Relaxed structures: Tl(0001) on Nb-ended Nb2AlC(0001) (211 MAX structure)

The metal film is strained to fit the substrate, and the learned potential PET-MAD placed it. DFT then relaxed the substrate's upper half and the film's two nearest planes, with the rest of the film rigid.

The strained film alone (28 Tl atoms), relaxed in r2SCAN+rVV10:
28
Lattice="9.2969 0 0 4.6484 8.0513 0 0 0 33.6313" pbc="T T F"
Tl 1.393 1.582 19.63
Tl 4.707 2.666 19.631
Tl 8.046 3.796 19.615
Tl 11.367 5.011 19.62
Tl 8.662 7.292 19.609
Tl 7.328 0.355 19.67
Tl 5.419 6.105 19.661
Tl 8.692 1.764 22.341
Tl 2.703 2.935 22.348
Tl 9.335 5.22 22.334
Tl 12.652 6.376 22.341
Tl 5.332 0.609 22.36
Tl 6.033 4.044 22.352
Tl 6.679 7.508 22.35
Tl 3.352 0.956 24.905
Tl 6.673 2.106 24.905
Tl 9.993 3.256 24.905
Tl 4.017 4.407 24.905
Tl 7.337 5.557 24.905
Tl 10.657 6.707 24.905
Tl 4.681 7.857 24.905
Tl 5.345 0.573 27.663
Tl 8.665 1.723 27.663
Tl 2.688 2.873 27.663
Tl 6.009 4.023 27.663
Tl 9.329 5.173 27.663
Tl 12.649 6.324 27.663
Tl 6.673 7.474 27.663

The substrate's slab alone (18 Al, 18 C and 36 Nb atoms), relaxed in r2SCAN+rVV10:
72
Lattice="9.2969 0 0 4.6484 8.0513 0 0 0 33.6313" pbc="T T F"
Al 3.099 1.789 5.5
Al 6.198 1.789 5.5
Al 9.297 1.789 5.5
Al 4.649 4.473 5.5
Al 7.748 4.473 5.5
Al 10.847 4.473 5.5
Al 6.198 7.157 5.5
Al 9.297 7.157 5.5
Al 12.396 7.157 5.5
Nb 1.552 0.896 7.708
Nb 4.651 0.896 7.708
Nb 7.75 0.896 7.708
Nb 3.102 3.58 7.708
Nb 6.2 3.58 7.708
Nb 9.3 3.58 7.708
Nb 4.651 6.263 7.708
Nb 7.75 6.263 7.708
Nb 10.849 6.263 7.708
C 0.001 0.001 8.96
C 3.1 0.001 8.96
C 6.199 0.001 8.96
C 1.551 2.684 8.96
C 4.65 2.684 8.96
C 7.748 2.684 8.96
C 3.1 5.368 8.96
C 6.199 5.368 8.96
C 9.298 5.368 8.96
Nb 3.099 1.789 10.206
Nb 6.198 1.789 10.206
Nb 9.297 1.789 10.206
Nb 4.649 4.473 10.206
Nb 7.747 4.473 10.206
Nb 10.846 4.473 10.206
Nb 6.198 7.157 10.206
Nb 9.297 7.157 10.206
Nb 12.396 7.157 10.206
Al 1.549 0.895 12.439
Al 4.648 0.895 12.439
Al 7.747 0.895 12.439
Al 3.099 3.578 12.439
Al 6.198 3.578 12.439
Al 9.297 3.578 12.439
Al 4.648 6.262 12.439
Al 7.747 6.262 12.439
Al 10.846 6.262 12.439
Nb 3.099 1.787 14.69
Nb 6.198 1.787 14.69
Nb 9.297 1.787 14.69
Nb 4.649 4.471 14.69
Nb 7.748 4.471 14.69
Nb 10.847 4.471 14.69
Nb 6.198 7.155 14.69
Nb 9.297 7.155 14.69
Nb 12.396 7.155 14.69
C 1.55 2.682 15.952
C 4.649 2.682 15.952
C 7.748 2.682 15.952
C 3.1 5.366 15.952
C 6.199 5.366 15.952
C 9.298 5.366 15.952
C 4.649 8.05 15.952
C 7.748 8.05 15.952
C 10.847 8.05 15.952
Nb 1.551 0.893 17.129
Nb 4.65 0.893 17.129
Nb 7.749 0.893 17.129
Nb 3.1 3.577 17.129
Nb 6.199 3.577 17.129
Nb 9.298 3.577 17.129
Nb 4.65 6.26 17.129
Nb 7.749 6.26 17.129
Nb 10.848 6.26 17.129

The strained film alone (28 Tl atoms), relaxed in r2SCAN+rVV10:
28
Lattice="9.2969 0 0 4.6484 8.0513 0 0 0 33.6313" pbc="T T F"
Tl 3.558 0.444 19.712
Tl 6.879 1.595 19.712
Tl 10.199 2.745 19.712
Tl 4.222 3.895 19.712
Tl 7.543 5.045 19.712
Tl 10.863 6.195 19.712
Tl 4.887 7.346 19.712
Tl 5.552 0.063 22.384
Tl 8.872 1.214 22.384
Tl 2.896 2.364 22.384
Tl 6.216 3.514 22.384
Tl 9.536 4.664 22.384
Tl 3.56 5.814 22.384
Tl 6.88 6.965 22.384
Tl 3.56 0.448 24.945
Tl 6.88 1.598 24.945
Tl 10.2 2.748 24.945
Tl 4.224 3.898 24.945
Tl 7.544 5.048 24.945
Tl 10.865 6.198 24.945
Tl 4.888 7.349 24.945
Tl 5.552 0.064 27.703
Tl 8.872 1.214 27.703
Tl 2.896 2.365 27.703
Tl 6.216 3.515 27.703
Tl 9.536 4.665 27.703
Tl 3.56 5.815 27.703
Tl 6.88 6.965 27.703
